Relaxed surfaces of TlMgF3 (Pm-3m)

Miller indices refer to the conventional cell with roughly a = 4.0 Å. A slab's termination, or an adsorbate's site, needn't be the most stable one. Unless it was free, the lattice is the bulk crystal's, which may come from another functional.

A (100) slab (12 F, 4 Mg and 4 Tl atoms), relaxed in r2SCAN+rVV10 with the first 10 atoms held:
20
Lattice="4.0526 0 0 0 4.0526 0 0 0 28.5841" pbc="T T F"
Tl 0 0 11.253
F 2.026 2.026 11.253
F 2.026 0 13.279
F 0 2.026 13.279
Mg 2.026 2.026 13.279
Tl 0 0 15.305
F 2.026 2.026 15.305
F 2.026 0 17.331
F 0 2.026 17.331
Mg 2.026 2.026 17.331
Tl 0 0 7.128
F 2.026 2.026 7.28
F 2.026 0 9.203
F 0 2.026 9.203
Mg 2.026 2.026 9.218
Tl 0 0 19.429
F 2.026 2.026 19.353
Mg 2.026 2.026 21.319
F 2.026 0 21.474
F 0 2.026 21.474

A (100) slab (24 F, 8 Mg and 8 Tl atoms), relaxed in r2SCAN+rVV10:
40
Lattice="4.0526 0 0 0 8.1052 0 0 0 30.6104" pbc="T T F"
Tl 0 7.718 7.045
F 2.026 6.248 7.247
F 2.026 0.101 9.106
F 0 2.013 9.105
F 2.026 4.011 9.227
Mg 2.026 5.999 9.153
F 0 6.165 9.181
Mg 2.026 2.066 9.347
Tl 0 4.082 11.204
F 2.026 6.099 11.206
Tl 0 8.09 11.201
F 2.026 2.031 11.295
F 0 6.091 13.244
F 2.026 0.006 13.27
F 0 2.041 13.291
Mg 2.026 2.037 13.302
F 2.026 4.069 13.267
Mg 2.026 6.09 13.255
Tl 0 0.012 15.304
F 2.026 2.037 15.323
Tl 0 4.064 15.306
F 2.026 6.09 15.287
F 2.026 0.016 17.344
F 2.026 4.059 17.34
F 0 6.093 17.319
Mg 2.026 6.089 17.309
F 0 2.038 17.367
Mg 2.026 2.037 17.356
F 2.026 6.083 19.315
Tl 0 0.029 19.406
F 2.026 2.046 19.404
Tl 0 4.037 19.41
Mg 2.026 6.118 21.264
F 0 2.112 21.429
F 2.026 8.064 21.383
Mg 2.026 1.946 21.457
F 2.026 4.153 21.504
F 0 6.066 21.505
F 2.026 2.195 23.363
Tl 0 3.665 23.565

A (211) slab (21 F, 7 Mg and 7 Tl atoms), relaxed in r2SCAN+rVV10:
35
Lattice="5.7312 0 0 0 7.0193 0 0 0 25.9813" pbc="T T F"
F 5.475 6.801 6.916
Tl 5.443 2.172 7.523
F 2.934 2.244 8.152
Mg 5.657 5.694 8.351
F 1.393 4.625 8.803
F 4.209 4.631 8.86
Tl 2.791 0.125 9.563
Mg 2.792 3.486 9.64
F 5.667 0.056 9.688
F 1.366 2.32 10.5
F 4.241 2.329 10.538
Mg 5.67 1.189 11.325
F 2.793 4.674 11.336
Tl 5.662 4.621 11.409
F 1.37 0 12.14
F 4.235 7.016 12.143
Tl 2.805 2.34 12.991
F 5.678 2.34 12.991
Mg 2.799 5.849 12.991
F 1.37 4.679 13.841
F 4.235 4.683 13.838
F 2.793 0.006 14.645
Tl 5.662 0.059 14.572
Mg 5.67 3.491 14.656
F 4.241 2.351 15.443
F 1.366 2.36 15.481
Mg 2.792 1.193 16.341
F 5.667 4.623 16.293
Tl 2.791 4.555 16.419
F 4.209 0.048 17.121
F 1.393 0.054 17.178
Mg 5.657 6.005 17.63
F 2.934 2.435 17.83
Tl 5.443 2.507 18.458
F 5.475 4.898 19.066

A (310) slab (48 F, 16 Mg and 16 Tl atoms), relaxed in r2SCAN+rVV10:
80
Lattice="8.1052 0 0 0 12.8154 0 0 0 24.6524" pbc="T T F"
F 2.026 0.326 7.2
F 2.026 6.719 7.399
Tl 0.101 5.112 7.743
Tl 3.952 5.112 7.743
F 4.194 11.416 7.746
F 7.964 11.416 7.746
Mg 2.026 11.421 7.931
Mg 6.079 11.162 8.112
F 6.079 9.32 8.426
F 6.079 3.194 8.51
F 2.026 3.426 8.501
F 2.026 9.564 8.463
Tl 0.105 1.413 8.701
Tl 3.947 1.413 8.701
Mg 2.026 7.666 9.069
F 4.096 7.556 9.156
F 8.062 7.556 9.156
Mg 6.079 7.654 9.362
F 6.079 5.736 9.648
F 6.079 12.177 9.729
F 2.026 12.091 9.764
F 2.026 5.785 9.885
Mg 6.079 3.825 10.333
F 0.007 3.881 10.36
Mg 2.026 3.861 10.426
F 4.046 3.881 10.36
Tl 0.057 10.181 10.464
Tl 3.995 10.181 10.464
F 2.026 1.895 10.87
F 6.079 1.929 11.031
F 2.026 8.353 11.06
F 6.079 8.315 11.18
Mg 2.026 0.017 11.589
Mg 6.079 0.027 11.609
F 4.054 12.799 11.615
F 8.103 12.799 11.615
Tl 0.048 6.386 11.755
Tl 4.005 6.386 11.755
F 6.079 4.515 12.279
F 2.026 10.881 12.315
F 6.079 10.906 12.337
F 2.026 4.455 12.373
Tl 4.1 2.585 12.897
Tl 8.057 2.585 12.897
Mg 2.026 8.944 13.044
F 0.002 8.987 13.037
F 4.051 8.987 13.037
Mg 6.079 8.954 13.063
F 2.026 0.656 13.472
F 6.079 0.618 13.592
F 2.026 7.042 13.622
F 6.079 7.076 13.783
Mg 6.079 5.11 14.227
Tl 4.11 11.605 14.189
Tl 8.048 11.605 14.189
Mg 2.026 5.146 14.32
F 4.059 5.09 14.292
F 8.098 5.09 14.292
F 6.079 3.186 14.768
F 2.026 9.609 14.924
F 6.079 9.695 14.888
F 2.026 3.234 15.004
Mg 2.026 1.317 15.29
F 0.043 1.415 15.497
F 4.009 1.415 15.497
Mg 6.079 1.305 15.583
Tl 4.158 7.558 15.952
Tl 8 7.558 15.952
F 2.026 5.776 16.142
F 6.079 5.545 16.152
F 6.079 12.222 16.19
F 2.026 12.466 16.226
Mg 2.026 10.624 16.54
Mg 6.079 10.365 16.721
Tl 4.153 3.858 16.909
Tl 8.004 3.858 16.909
F 0.141 10.37 16.907
F 3.912 10.37 16.907
F 6.079 2.252 17.254
F 6.079 8.645 17.453

A (210) slab (36 F, 12 Mg and 12 Tl atoms), relaxed in r2SCAN+rVV10:
60
Lattice="8.1052 0 0 0 9.0619 0 0 0 25.2743" pbc="T T F"
F 1.992 0.632 7.23
Tl 8.063 5.145 7.255
F 7.86 8.02 7.913
F 4.178 8.087 7.961
F 6.25 3.627 8.168
F 1.898 3.679 8.164
Mg 2.192 8.152 8.242
Tl 3.929 2.115 8.386
Mg 6.023 7.96 8.429
Tl 0.118 1.78 8.718
F 1.977 6.354 8.903
F 6.087 6.198 9.037
F 6.04 0.052 9.921
Mg 6.055 4.444 9.929
Mg 2.051 4.548 9.899
F 4.041 4.476 9.934
F 0.018 4.583 9.919
F 2.067 9.045 9.955
F 2.025 2.701 10.761
F 6.085 2.709 10.859
Tl 0.027 7.218 10.878
Tl 4.047 7.186 10.932
F 0.007 0.894 11.718
Mg 2.048 0.94 11.699
Mg 6.07 0.933 11.694
F 6.07 5.431 11.748
F 2.041 5.478 11.709
F 4.057 0.894 11.76
Tl 0.004 3.634 12.631
Tl 4.056 3.616 12.643
F 2.03 8.156 12.649
F 6.083 8.155 12.625
F 2.018 1.818 13.526
F 0.004 6.356 13.514
F 6.093 1.771 13.566
Mg 2.017 6.316 13.58
Mg 6.101 6.309 13.575
F 4.06 6.356 13.556
Tl 8.1 0.063 14.342
Tl 4.08 0.032 14.397
F 2.033 4.541 14.415
F 6.077 4.548 14.513
Mg 2.003 2.805 15.345
F 8.094 2.774 15.34
F 6.119 7.267 15.32
F 4.071 2.667 15.356
Mg 6.104 2.701 15.375
F 1.987 7.197 15.354
F 2.035 1.051 16.237
F 6.029 0.895 16.372
Tl 4.17 5.47 16.556
Mg 1.971 8.352 16.845
Tl 7.982 5.135 16.888
Mg 6.245 8.16 17.032
F 2.197 3.623 17.106
F 5.951 3.57 17.111
F 0.125 8.224 17.313
F 3.807 8.291 17.361
Tl 4.01 2.104 18.02
F 6.045 6.618 18.044

A (100) slab (18 F, 6 Mg and 6 Tl atoms), relaxed in r2SCAN+rVV10 with the first 10 atoms held:
30
Lattice="4.0526 0 0 0 4.0526 0 0 0 36.6893" pbc="T T F"
Tl 0 0 15.305
F 2.026 2.026 15.305
F 2.026 0 17.331
F 0 2.026 17.331
Mg 2.026 2.026 17.331
Tl 0 0 19.358
F 2.026 2.026 19.358
F 2.026 0 21.384
F 0 2.026 21.384
Mg 2.026 2.026 21.384
Tl 0 0 7.118
F 2.026 2.026 7.273
F 2.026 0 9.194
F 0 2.026 9.194
Mg 2.026 2.026 9.212
Tl 0 0 11.237
F 2.026 2.026 11.245
F 2.026 0 13.272
F 0 2.026 13.272
Mg 2.026 2.026 13.274
Tl 0 0 23.424
F 2.026 2.026 23.415
Mg 2.026 2.026 25.439
F 2.026 0 25.459
F 0 2.026 25.459
F 2.026 2.026 27.465
Tl 0 0 27.551
Mg 2.026 2.026 29.43
F 2.026 0 29.587
F 0 2.026 29.587
